Relaxed structures from a DFT study of Sn on W's site in free-standing monolayer 2H-WS2

They can include metastable forms and reference structures, such as a clean host or a free molecule. Learned potentials proposed many of the starting structures, and made any amorphous part.

A slab (S72SnW35, net moment 2 μB), relaxed in HSE06:
108
Lattice="18.9535 0 0 -9.4768 16.4142 0 0 0 19" pbc="T T F"
S 3.195 1.844 7.943
S 6.337 1.827 7.944
S 9.479 1.826 7.941
S 12.627 1.826 7.941
S -0.009 1.97 7.924
S -1.59 4.631 7.923
S 1.598 4.603 7.933
S 4.751 4.574 7.943
S 7.904 4.563 7.942
S 11.056 4.562 7.943
S 14.209 4.566 7.941
S -3.162 7.311 7.94
S 0.004 7.316 7.941
S 3.162 7.307 7.938
S 6.322 7.296 7.941
S 9.479 7.294 7.943
S 12.636 7.296 7.94
S -4.726 10.021 7.941
S -1.576 10.033 7.938
S 1.574 10.031 7.938
S 4.725 10.016 7.939
S 7.896 10.023 7.942
S 11.059 10.023 7.942
S -6.261 12.722 7.924
S 6.258 12.716 7.921
S -3.14 12.759 7.942
S -0.003 12.761 7.938
S 3.132 12.751 7.94
S -7.774 15.42 7.924
S 7.764 15.425 7.943
S -4.691 15.496 7.934
S -1.568 15.499 7.938
S 1.559 15.497 7.939
S 4.665 15.475 7.921
S 15.797 1.822 7.964
S 9.477 12.77 7.966
Sn 0.056 0.031 9.5
W 3.255 0.028 9.501
W 9.474 0.001 9.501
W 4.762 2.749 9.502
W 7.908 2.741 9.502
W 11.054 2.737 9.501
W 14.204 2.743 9.5
W 1.652 2.804 9.501
W -1.604 2.858 9.5
W -3.166 5.496 9.5
W 0.001 5.5 9.5
W 3.166 5.497 9.501
W 6.328 5.478 9.502
W 9.479 5.473 9.501
W 12.635 5.476 9.501
W -4.739 8.207 9.501
W -1.578 8.219 9.501
W 1.583 8.217 9.501
W 4.738 8.204 9.501
W 7.897 8.205 9.502
W 11.06 8.204 9.501
W -6.3 10.924 9.502
W -3.148 10.938 9.501
W -0.001 10.942 9.501
W 3.147 10.932 9.501
W 6.297 10.92 9.501
W 9.477 10.929 9.501
W -7.803 13.597 9.501
W 7.8 13.585 9.5
W -4.713 13.665 9.502
W -1.569 13.677 9.501
W 1.564 13.673 9.501
W 4.703 13.658 9.5
W -3.133 16.407 9.502
W 3.129 16.407 9.5
W 6.188 16.377 9.499
S 15.797 1.821 11.035
S 9.476 12.771 11.036
S 3.194 1.844 11.059
S 6.337 1.827 11.06
S 9.48 1.826 11.061
S 12.628 1.826 11.059
S -0.01 1.97 11.076
S -1.59 4.63 11.077
S 1.597 4.603 11.068
S 4.751 4.574 11.06
S 7.904 4.563 11.061
S 11.057 4.561 11.059
S 14.21 4.565 11.059
S -3.161 7.311 11.061
S 0.004 7.315 11.06
S 3.162 7.307 11.064
S 6.322 7.296 11.062
S 9.479 7.294 11.06
S 12.636 7.295 11.062
S -4.726 10.021 11.062
S -1.575 10.033 11.064
S 1.574 10.031 11.063
S 4.725 10.016 11.062
S 7.895 10.023 11.06
S 11.058 10.023 11.061
S -6.262 12.722 11.079
S 6.258 12.717 11.079
S -3.139 12.759 11.061
S -0.002 12.761 11.064
S 3.133 12.751 11.061
S -7.776 15.421 11.077
S 7.764 15.425 11.056
S -4.692 15.496 11.069
S -1.567 15.499 11.064
S 1.56 15.498 11.062
S 4.666 15.475 11.079

A slab (S72SnW35), relaxed in HSE06:
108
Lattice="18.9535 0 0 -9.4768 16.4142 0 0 0 19" pbc="T T F"
S 6.327 1.828 7.941
S 9.477 1.826 7.939
S 12.628 1.828 7.939
S 0.002 1.987 7.924
S -1.593 4.621 7.931
S 1.595 4.619 7.933
S 4.747 4.566 7.941
S 7.9 4.561 7.942
S 11.054 4.561 7.941
S 14.208 4.564 7.939
S -3.164 7.309 7.939
S 0 7.32 7.938
S 3.163 7.309 7.939
S 6.319 7.294 7.94
S 9.477 7.292 7.941
S 12.634 7.294 7.939
S -4.731 10.021 7.939
S -1.578 10.033 7.938
S 1.575 10.032 7.938
S 4.728 10.019 7.938
S 7.895 10.019 7.94
S 11.056 10.02 7.941
S -6.277 12.726 7.934
S 6.273 12.721 7.932
S -3.14 12.755 7.939
S -0.002 12.763 7.938
S 3.136 12.753 7.937
S -7.76 15.423 7.922
S 7.755 15.417 7.923
S -4.683 15.486 7.934
S -1.567 15.5 7.939
S 1.564 15.499 7.938
S 4.677 15.483 7.931
S 3.167 1.827 7.953
S 15.795 1.823 7.953
S 9.477 12.758 7.952
W 9.476 0.002 9.5
W 4.751 2.744 9.501
W 7.903 2.737 9.5
W 11.052 2.736 9.499
W 14.205 2.741 9.498
W -1.611 2.831 9.499
W 1.618 2.826 9.5
W -3.17 5.493 9.499
W 0 5.509 9.5
W 3.17 5.495 9.5
W 6.322 5.474 9.5
W 9.477 5.471 9.5
W 12.633 5.474 9.499
W -1.581 8.218 9.5
W 1.58 8.218 9.5
W 4.739 8.206 9.5
W 7.896 8.201 9.5
W 11.057 8.201 9.5
W 14.212 8.206 9.5
W -6.305 10.923 9.5
W -3.151 10.936 9.5
W -0.001 10.943 9.5
W 3.149 10.936 9.499
W 6.302 10.92 9.499
W 9.475 10.927 9.5
W -7.841 13.6 9.501
W 7.836 13.599 9.499
W -4.71 13.661 9.501
W -1.571 13.674 9.5
W 1.569 13.673 9.499
W 4.705 13.658 9.498
Sn -9.472 16.411 9.498
W -6.222 16.403 9.501
W -3.135 16.412 9.501
W 3.134 16.412 9.498
W 6.219 16.392 9.498
S 3.166 1.828 11.049
S 15.794 1.823 11.043
S 9.476 12.758 11.048
S 6.327 1.828 11.06
S 9.478 1.826 11.06
S 12.628 1.827 11.059
S 0.001 1.986 11.074
S -1.594 4.62 11.067
S 1.595 4.619 11.067
S 4.747 4.566 11.06
S 7.9 4.561 11.059
S 11.054 4.56 11.058
S 14.208 4.563 11.059
S -3.164 7.308 11.06
S 0 7.32 11.062
S 3.163 7.309 11.062
S 6.319 7.294 11.06
S 9.477 7.292 11.059
S 12.634 7.293 11.06
S -4.731 10.02 11.061
S -1.577 10.033 11.062
S 1.575 10.033 11.061
S 4.728 10.02 11.061
S 7.895 10.02 11.06
S 11.056 10.02 11.06
S -6.277 12.726 11.068
S 6.273 12.722 11.066
S -3.14 12.755 11.061
S -0.001 12.763 11.062
S 3.136 12.753 11.061
S -7.763 15.423 11.078
S 7.755 15.418 11.073
S -4.683 15.486 11.068
S -1.567 15.499 11.061
S 1.565 15.499 11.06
S 4.678 15.483 11.066

A slab (S72SnW35), relaxed in HSE06:
108
Lattice="18.9535 0 0 -9.4768 16.4142 0 0 0 19" pbc="T T F"
S 3.193 1.843 7.942
S 6.337 1.827 7.943
S 9.479 1.826 7.941
S 12.627 1.826 7.941
S -0.008 1.972 7.922
S -1.59 4.63 7.924
S 1.598 4.604 7.933
S 4.751 4.573 7.942
S 7.904 4.563 7.941
S 11.056 4.561 7.942
S 14.209 4.565 7.941
S -3.162 7.311 7.94
S 0.003 7.316 7.94
S 3.163 7.307 7.938
S 6.322 7.296 7.941
S 9.479 7.294 7.943
S 12.636 7.295 7.94
S -4.727 10.021 7.94
S -1.576 10.033 7.938
S 1.574 10.031 7.938
S 4.725 10.016 7.939
S 7.896 10.022 7.942
S 11.059 10.023 7.942
S -6.263 12.722 7.925
S 6.259 12.716 7.922
S -3.14 12.759 7.941
S -0.003 12.761 7.938
S 3.132 12.751 7.94
S -7.772 15.42 7.922
S 7.766 15.425 7.943
S -4.691 15.495 7.934
S -1.568 15.499 7.938
S 1.56 15.497 7.939
S 4.666 15.475 7.922
S 15.797 1.822 7.963
S 9.477 12.769 7.964
Sn 0.058 0.033 9.499
W 3.254 0.025 9.501
W 9.474 0.001 9.501
W 4.762 2.749 9.501
W 7.908 2.74 9.501
W 11.054 2.737 9.5
W 14.203 2.742 9.5
W 1.649 2.805 9.5
W -1.604 2.855 9.499
W -3.166 5.496 9.5
W 0.002 5.501 9.5
W 3.167 5.497 9.5
W 6.328 5.478 9.501
W 9.479 5.473 9.501
W 12.635 5.476 9.5
W -4.739 8.207 9.501
W -1.579 8.218 9.5
W 1.583 8.216 9.501
W 4.738 8.204 9.501
W 7.897 8.204 9.501
W 11.06 8.204 9.501
W -6.301 10.924 9.501
W -3.148 10.937 9.501
W -0.002 10.941 9.501
W 3.147 10.932 9.501
W 6.298 10.92 9.501
W 9.477 10.929 9.501
W -7.806 13.597 9.501
W 7.803 13.586 9.5
W -4.712 13.665 9.501
W -1.569 13.676 9.501
W 1.565 13.673 9.501
W 4.703 13.658 9.5
W -3.133 16.408 9.501
W 3.129 16.407 9.5
W 6.191 16.378 9.499
S 15.797 1.822 11.035
S 9.477 12.77 11.037
S 3.192 1.843 11.058
S 6.336 1.827 11.059
S 9.48 1.826 11.061
S 12.628 1.826 11.059
S -0.009 1.972 11.077
S -1.59 4.629 11.076
S 1.597 4.604 11.067
S 4.751 4.573 11.059
S 7.904 4.563 11.061
S 11.057 4.561 11.059
S 14.21 4.565 11.059
S -3.162 7.31 11.061
S 0.003 7.315 11.06
S 3.162 7.306 11.064
S 6.322 7.296 11.061
S 9.479 7.294 11.059
S 12.636 7.295 11.062
S -4.726 10.02 11.062
S -1.576 10.032 11.064
S 1.574 10.031 11.063
S 4.725 10.016 11.062
S 7.895 10.023 11.06
S 11.058 10.023 11.061
S -6.263 12.722 11.077
S 6.259 12.717 11.078
S -3.14 12.759 11.061
S -0.003 12.761 11.063
S 3.133 12.751 11.061
S -7.774 15.421 11.078
S 7.766 15.426 11.056
S -4.691 15.495 11.068
S -1.567 15.499 11.064
S 1.56 15.497 11.062
S 4.667 15.476 11.078

A slab (S72SnW35, charge -1, net moment 1 μB), relaxed in r2SCAN+rVV10:
108
Lattice="19.0199 0 0 -9.5099 16.4717 0 0 0 19" pbc="T T F"
S 3.197 1.844 7.944
S 6.356 1.832 7.938
S 9.517 1.829 7.936
S 12.682 1.828 7.938
S 0.009 1.983 7.932
S -1.59 4.648 7.92
S 1.605 4.636 7.924
S 4.766 4.589 7.938
S 7.933 4.575 7.937
S 11.101 4.573 7.939
S 14.268 4.575 7.938
S -3.171 7.337 7.936
S 0.004 7.348 7.935
S 3.174 7.339 7.932
S 6.343 7.319 7.937
S 9.514 7.315 7.937
S 12.684 7.316 7.936
S -4.745 10.059 7.934
S -1.582 10.071 7.933
S 1.579 10.07 7.934
S 4.742 10.054 7.933
S 7.919 10.051 7.938
S 11.102 10.052 7.939
S -6.306 12.778 7.925
S -3.156 12.804 7.938
S -0.002 12.807 7.933
S 3.149 12.795 7.936
S 6.298 12.765 7.925
S 9.511 12.782 7.945
S -7.815 15.494 7.915
S -4.709 15.544 7.925
S 1.571 15.55 7.936
S 4.691 15.525 7.92
S 7.798 15.473 7.933
S -1.573 15.552 7.934
S 15.869 1.819 7.963
W 3.271 0.013 9.5
W 7.938 2.746 9.5
W 11.099 2.741 9.501
W 14.266 2.745 9.501
W 1.652 2.839 9.5
W 4.773 2.757 9.5
W -1.597 2.869 9.501
W -3.172 5.515 9.501
W 0.006 5.529 9.501
W 3.178 5.524 9.5
W 6.349 5.494 9.5
W 9.515 5.488 9.5
W 12.686 5.49 9.5
W -4.753 8.238 9.5
W 4.754 8.237 9.5
W 7.927 8.227 9.5
W 11.101 8.225 9.5
W -1.583 8.251 9.5
W 1.589 8.25 9.5
W -6.319 10.967 9.5
W -3.162 10.975 9.5
W -0.002 10.983 9.5
W 3.16 10.971 9.501
W 6.315 10.958 9.5
W 9.509 10.96 9.5
W 7.878 13.623 9.501
W 11.134 13.633 9.5
W -4.736 13.716 9.5
W -1.576 13.723 9.5
W 1.573 13.718 9.501
W 4.725 13.703 9.501
W 6.228 16.421 9.501
Sn -9.476 16.454 9.501
W -3.147 16.461 9.5
W 0 16.47 9.5
W 3.148 16.461 9.501
S 15.869 1.819 11.04
S 3.197 1.844 11.055
S 6.356 1.832 11.061
S 9.516 1.829 11.064
S 12.682 1.829 11.064
S 0.01 1.983 11.069
S -1.59 4.648 11.082
S 1.605 4.636 11.076
S 4.766 4.589 11.062
S 7.932 4.575 11.062
S 11.1 4.573 11.062
S 14.267 4.575 11.064
S -3.171 7.338 11.065
S 0.004 7.348 11.066
S 3.175 7.339 11.068
S 6.343 7.319 11.063
S 9.514 7.315 11.063
S 12.684 7.316 11.064
S -4.745 10.059 11.066
S -1.582 10.071 11.067
S 1.579 10.07 11.067
S 4.742 10.054 11.068
S 7.919 10.05 11.062
S 11.102 10.052 11.061
S -6.306 12.778 11.075
S -3.157 12.804 11.062
S -0.003 12.807 11.068
S 3.149 12.795 11.066
S 6.298 12.764 11.077
S 9.512 12.782 11.056
S -7.814 15.494 11.085
S -4.709 15.544 11.075
S 1.57 15.55 11.065
S 4.69 15.525 11.082
S 7.799 15.473 11.07
S -1.573 15.552 11.066

A slab (S72SnW35, charge -1, net moment 1 μB), relaxed in HSE06:
108
Lattice="18.9535 0 0 -9.4768 16.4142 0 0 0 19" pbc="T T F"
S 3.189 1.84 7.949
S 6.334 1.825 7.944
S 9.482 1.823 7.941
S 12.636 1.822 7.942
S 0.006 1.977 7.938
S -1.585 4.636 7.922
S 1.599 4.619 7.929
S 4.749 4.575 7.943
S 7.904 4.56 7.942
S 11.061 4.557 7.943
S 14.217 4.56 7.942
S -3.161 7.314 7.94
S 0.003 7.323 7.94
S 3.162 7.314 7.937
S 6.32 7.294 7.941
S 9.48 7.289 7.942
S 12.639 7.291 7.941
S -4.729 10.025 7.938
S -1.579 10.037 7.937
S 1.572 10.035 7.938
S 4.724 10.018 7.937
S 7.889 10.014 7.943
S 11.063 10.016 7.944
S -6.288 12.735 7.93
S 6.276 12.719 7.929
S 9.477 12.732 7.949
S -3.149 12.761 7.942
S -0.005 12.763 7.937
S 3.136 12.75 7.939
S -7.793 15.442 7.921
S 7.768 15.42 7.938
S -4.696 15.492 7.93
S -1.57 15.498 7.938
S 1.562 15.495 7.94
S 4.669 15.469 7.921
S 15.814 1.813 7.97
W 3.257 0.018 9.5
W 4.758 2.749 9.5
W 7.91 2.737 9.5
W 11.059 2.732 9.5
W 14.214 2.737 9.5
W 1.651 2.827 9.5
W -1.591 2.867 9.5
W -3.162 5.499 9.5
W 0.004 5.51 9.5
W 3.166 5.506 9.5
W 6.327 5.475 9.5
W 9.481 5.469 9.5
W 12.641 5.471 9.5
W -4.738 8.21 9.5
W -1.579 8.223 9.5
W 1.583 8.222 9.5
W 4.737 8.208 9.5
W 7.898 8.197 9.5
W 11.061 8.196 9.5
W -6.298 10.93 9.5
W -3.153 10.938 9.5
W -0.004 10.945 9.5
W 3.147 10.932 9.5
W 6.291 10.919 9.5
W 9.475 10.918 9.5
W 7.853 13.571 9.5
W 11.09 13.584 9.5
W -4.724 13.67 9.5
W -1.573 13.676 9.5
W 1.566 13.67 9.5
W 4.706 13.656 9.5
Sn -9.443 16.396 9.5
W -3.138 16.404 9.5
W -0.003 16.413 9.5
W 3.134 16.404 9.5
W 6.199 16.359 9.499
S 15.814 1.813 11.03
S 3.189 1.841 11.051
S 6.334 1.825 11.056
S 9.482 1.823 11.059
S 12.636 1.822 11.058
S 0.006 1.977 11.062
S -1.585 4.637 11.078
S 1.599 4.619 11.071
S 4.749 4.575 11.057
S 7.904 4.56 11.058
S 11.061 4.557 11.056
S 14.217 4.56 11.058
S -3.161 7.314 11.06
S 0.003 7.323 11.06
S 3.162 7.314 11.063
S 6.32 7.294 11.059
S 9.48 7.289 11.058
S 12.639 7.291 11.059
S -4.729 10.025 11.062
S -1.578 10.037 11.063
S 1.572 10.035 11.062
S 4.724 10.019 11.063
S 7.889 10.014 11.057
S 11.063 10.016 11.056
S -6.288 12.735 11.07
S 6.276 12.72 11.071
S 9.477 12.732 11.051
S -3.149 12.761 11.057
S -0.005 12.763 11.062
S 3.136 12.75 11.06
S -7.794 15.442 11.079
S 7.768 15.42 11.061
S -4.696 15.492 11.07
S -1.57 15.498 11.062
S 1.562 15.495 11.06
S 4.669 15.469 11.078

A slab (S72SnW35, charge -2), relaxed in r2SCAN+rVV10:
108
Lattice="19.0199 0 0 -9.5099 16.4717 0 0 0 19" pbc="T T F"
S 6.348 1.826 7.941
S 9.508 1.828 7.938
S 12.667 1.827 7.939
S 15.834 1.837 7.95
S -0.001 1.963 7.933
S -1.597 4.632 7.921
S 1.594 4.632 7.922
S 4.757 4.584 7.941
S 7.924 4.574 7.94
S 11.092 4.575 7.939
S 14.26 4.584 7.939
S -3.172 7.336 7.934
S -0.002 7.342 7.937
S 3.169 7.336 7.935
S 6.337 7.32 7.939
S 9.508 7.318 7.94
S 12.679 7.32 7.938
S -4.743 10.056 7.935
S -1.581 10.068 7.933
S 1.578 10.067 7.933
S 4.739 10.056 7.934
S 7.916 10.056 7.941
S 11.1 10.057 7.941
S -6.297 12.772 7.922
S -3.152 12.798 7.938
S -0.002 12.803 7.933
S 3.148 12.798 7.936
S 6.294 12.771 7.921
S -7.807 15.487 7.932
S -4.7 15.535 7.922
S -1.572 15.547 7.934
S 1.568 15.547 7.933
S 4.697 15.535 7.92
S 7.804 15.487 7.93
S 3.183 1.837 7.952
S 9.509 12.793 7.951
W 4.763 2.75 9.501
W 7.928 2.743 9.501
W 11.088 2.743 9.5
W 14.253 2.749 9.499
W -1.641 2.844 9.499
W 1.638 2.844 9.501
W -3.169 5.52 9.5
W -0.002 5.521 9.5
W 3.166 5.52 9.501
W 6.34 5.494 9.501
W 9.508 5.489 9.501
W 12.676 5.494 9.5
W -4.753 8.237 9.501
W -1.588 8.249 9.5
W 1.584 8.249 9.501
W 4.749 8.237 9.501
W 7.92 8.23 9.501
W 11.096 8.23 9.501
W -6.314 10.966 9.501
W -3.16 10.972 9.501
W -0.002 10.98 9.5
W 3.156 10.972 9.5
W 6.311 10.966 9.5
W 9.508 10.968 9.501
W -7.868 13.628 9.501
W 7.864 13.628 9.499
W -4.729 13.709 9.501
W -1.574 13.718 9.501
W 1.57 13.718 9.5
W 4.726 13.709 9.499
W -6.227 16.467 9.501
W -3.146 16.453 9.501
W -0.002 16.465 9.5
W 3.142 16.453 9.499
W 6.223 16.467 9.498
Sn 9.508 16.467 9.498
S 3.182 1.837 11.05
S 15.834 1.837 11.047
S 9.508 12.794 11.05
S 6.349 1.826 11.061
S 9.509 1.827 11.063
S 12.668 1.826 11.059
S -0.002 1.963 11.066
S -1.597 4.631 11.078
S 1.593 4.632 11.08
S 4.756 4.584 11.061
S 7.924 4.574 11.062
S 11.093 4.574 11.061
S 14.26 4.583 11.059
S -3.172 7.335 11.066
S -0.002 7.342 11.064
S 3.168 7.336 11.067
S 6.337 7.32 11.063
S 9.508 7.318 11.062
S 12.679 7.319 11.063
S -4.742 10.056 11.067
S -1.581 10.068 11.068
S 1.578 10.068 11.068
S 4.739 10.057 11.067
S 7.916 10.057 11.061
S 11.1 10.057 11.061
S -6.297 12.772 11.08
S -3.152 12.798 11.064
S -0.001 12.803 11.068
S 3.149 12.799 11.063
S 6.293 12.772 11.078
S -7.808 15.488 11.068
S -4.7 15.535 11.08
S -1.571 15.547 11.067
S 1.569 15.547 11.066
S 4.697 15.535 11.078
S 7.804 15.488 11.067

A slab (S72SnW35, charge -2), relaxed in HSE06:
108
Lattice="18.9535 0 0 -9.4768 16.4142 0 0 0 19" pbc="T T F"
S 6.33 1.821 7.947
S 9.476 1.822 7.945
S 12.623 1.821 7.946
S -0.001 1.958 7.935
S -1.591 4.617 7.926
S 1.591 4.616 7.927
S 4.743 4.57 7.947
S 7.899 4.559 7.947
S 11.055 4.56 7.947
S 14.211 4.571 7.946
S -3.159 7.312 7.941
S 0 7.317 7.944
S 3.159 7.312 7.941
S 6.317 7.295 7.945
S 9.477 7.293 7.947
S 12.636 7.295 7.945
S -4.723 10.021 7.941
S -1.574 10.034 7.941
S 1.574 10.033 7.941
S 4.723 10.021 7.941
S 7.889 10.02 7.946
S 11.064 10.02 7.947
S -6.273 12.727 7.927
S 6.273 12.727 7.926
S -3.14 12.755 7.944
S 0 12.759 7.941
S 3.139 12.754 7.943
S -7.778 15.433 7.933
S 7.78 15.435 7.934
S -4.682 15.482 7.927
S -1.564 15.493 7.941
S 1.564 15.493 7.94
S 4.682 15.482 7.926
S 3.177 1.834 7.954
S 15.775 1.834 7.954
S 9.477 12.744 7.954
W 3.272 0 9.498
W 15.681 0 9.497
W 4.751 2.742 9.501
W 7.903 2.735 9.503
W 11.05 2.735 9.503
W 14.202 2.742 9.5
W -1.637 2.833 9.498
W 1.636 2.832 9.498
W -3.158 5.502 9.501
W 0 5.501 9.5
W 3.158 5.502 9.502
W 6.321 5.475 9.503
W 9.477 5.471 9.504
W 12.633 5.476 9.503
W -4.735 8.209 9.503
W -1.58 8.22 9.503
W 1.58 8.22 9.503
W 4.735 8.209 9.503
W 7.894 8.201 9.503
W 11.059 8.201 9.503
W -6.29 10.928 9.502
W -3.147 10.934 9.503
W 0 10.942 9.503
W 3.147 10.934 9.503
W 6.29 10.928 9.501
W 9.477 10.927 9.501
W 7.842 13.58 9.497
W 11.112 13.579 9.498
W -4.712 13.663 9.501
W -1.567 13.671 9.503
W 1.567 13.671 9.503
W 4.712 13.663 9.5
Sn -9.474 16.412 9.493
W -3.132 16.397 9.502
W 0 16.409 9.503
W 3.132 16.397 9.501
S 3.175 1.832 11.043
S 15.778 1.832 11.042
S 9.476 12.747 11.043
S 6.328 1.82 11.058
S 9.477 1.822 11.061
S 12.625 1.821 11.057
S -0.002 1.955 11.058
S -1.59 4.614 11.073
S 1.59 4.613 11.073
S 4.741 4.569 11.058
S 7.898 4.559 11.06
S 11.055 4.559 11.06
S 14.212 4.569 11.057
S -3.159 7.311 11.064
S 0 7.314 11.061
S 3.159 7.31 11.064
S 6.317 7.295 11.061
S 9.477 7.293 11.06
S 12.637 7.295 11.061
S -4.724 10.022 11.065
S -1.574 10.033 11.066
S 1.574 10.033 11.066
S 4.725 10.022 11.064
S 7.89 10.022 11.057
S 11.064 10.022 11.058
S -6.276 12.729 11.074
S 6.276 12.73 11.073
S -3.141 12.756 11.061
S 0 12.76 11.066
S 3.142 12.756 11.06
S -7.782 15.435 11.06
S 7.782 15.437 11.057
S -4.685 15.483 11.074
S -1.565 15.493 11.065
S 1.565 15.493 11.064
S 4.685 15.483 11.073

A slab (S72SnW35, charge +1, net moment 3 μB), relaxed in rev-vdW-DF2:
108
Lattice="19.0394 0 0 -9.5197 16.4886 0 0 0 19" pbc="T T F"
S 3.178 1.834 7.94
S 6.359 1.836 7.922
S 9.521 1.835 7.919
S 12.683 1.836 7.922
S 15.864 1.833 7.941
S 0 1.998 7.912
S 4.771 4.587 7.922
S 7.937 4.581 7.922
S 11.104 4.582 7.922
S 14.271 4.587 7.922
S -1.601 4.652 7.904
S 1.603 4.651 7.905
S -3.178 7.344 7.919
S 3.18 7.343 7.92
S 6.35 7.326 7.919
S 9.521 7.324 7.922
S 12.691 7.327 7.919
S 0.001 7.354 7.921
S -4.749 10.064 7.92
S -1.582 10.079 7.918
S 1.583 10.078 7.918
S 4.75 10.063 7.92
S 7.932 10.064 7.922
S 11.109 10.064 7.922
S -6.292 12.775 7.905
S -3.15 12.812 7.922
S 0 12.82 7.919
S 3.151 12.811 7.922
S 6.293 12.775 7.906
S 9.52 12.82 7.941
S -7.787 15.488 7.913
S -4.689 15.55 7.905
S 4.691 15.55 7.905
S 7.789 15.49 7.913
S -1.57 15.569 7.921
S 1.571 15.569 7.92
Sn 0.002 -0.001 9.5
W 9.52 0.004 9.5
W 7.941 2.749 9.499
W 11.101 2.749 9.499
W 4.775 2.756 9.5
W 14.267 2.756 9.499
W -1.627 2.868 9.5
W 1.629 2.867 9.5
W -3.183 5.521 9.499
W 0.001 5.529 9.499
W 3.185 5.52 9.499
W 6.352 5.501 9.499
W 9.521 5.496 9.499
W 12.689 5.501 9.499
W 4.764 8.242 9.499
W 7.932 8.237 9.499
W 11.109 8.237 9.499
W 14.276 8.242 9.499
W -1.589 8.257 9.499
W 1.59 8.256 9.499
W -6.329 10.971 9.5
W -3.163 10.983 9.499
W 0.001 10.992 9.5
W 3.164 10.983 9.5
W 6.331 10.97 9.5
W 9.521 10.976 9.5
W -7.849 13.644 9.501
W 7.851 13.645 9.502
W -4.73 13.723 9.5
W -1.573 13.736 9.5
W 1.575 13.736 9.5
W 4.731 13.723 9.5
W -6.221 16.465 9.501
W -3.145 16.485 9.5
W 3.147 16.485 9.5
W 6.222 16.464 9.501
S 3.178 1.834 11.06
S 6.359 1.837 11.077
S 9.521 1.835 11.079
S 12.682 1.837 11.077
S 15.863 1.834 11.06
S 0 1.999 11.089
S 4.771 4.587 11.077
S 7.937 4.582 11.076
S 11.104 4.582 11.076
S 14.271 4.588 11.077
S -1.601 4.652 11.095
S 1.603 4.652 11.094
S -3.178 7.344 11.079
S 3.18 7.343 11.079
S 6.35 7.326 11.079
S 9.521 7.324 11.076
S 12.691 7.326 11.079
S 0.001 7.354 11.077
S -4.748 10.063 11.079
S -1.582 10.078 11.08
S 1.583 10.078 11.081
S 4.75 10.063 11.079
S 7.932 10.063 11.077
S 11.109 10.063 11.077
S -6.291 12.775 11.096
S -3.15 12.811 11.078
S 0 12.819 11.081
S 3.151 12.81 11.078
S 6.293 12.774 11.095
S 9.52 12.819 11.061
S -7.787 15.488 11.089
S -4.689 15.55 11.096
S 4.69 15.55 11.096
S 7.79 15.49 11.09
S -1.569 15.569 11.08
S 1.571 15.569 11.079
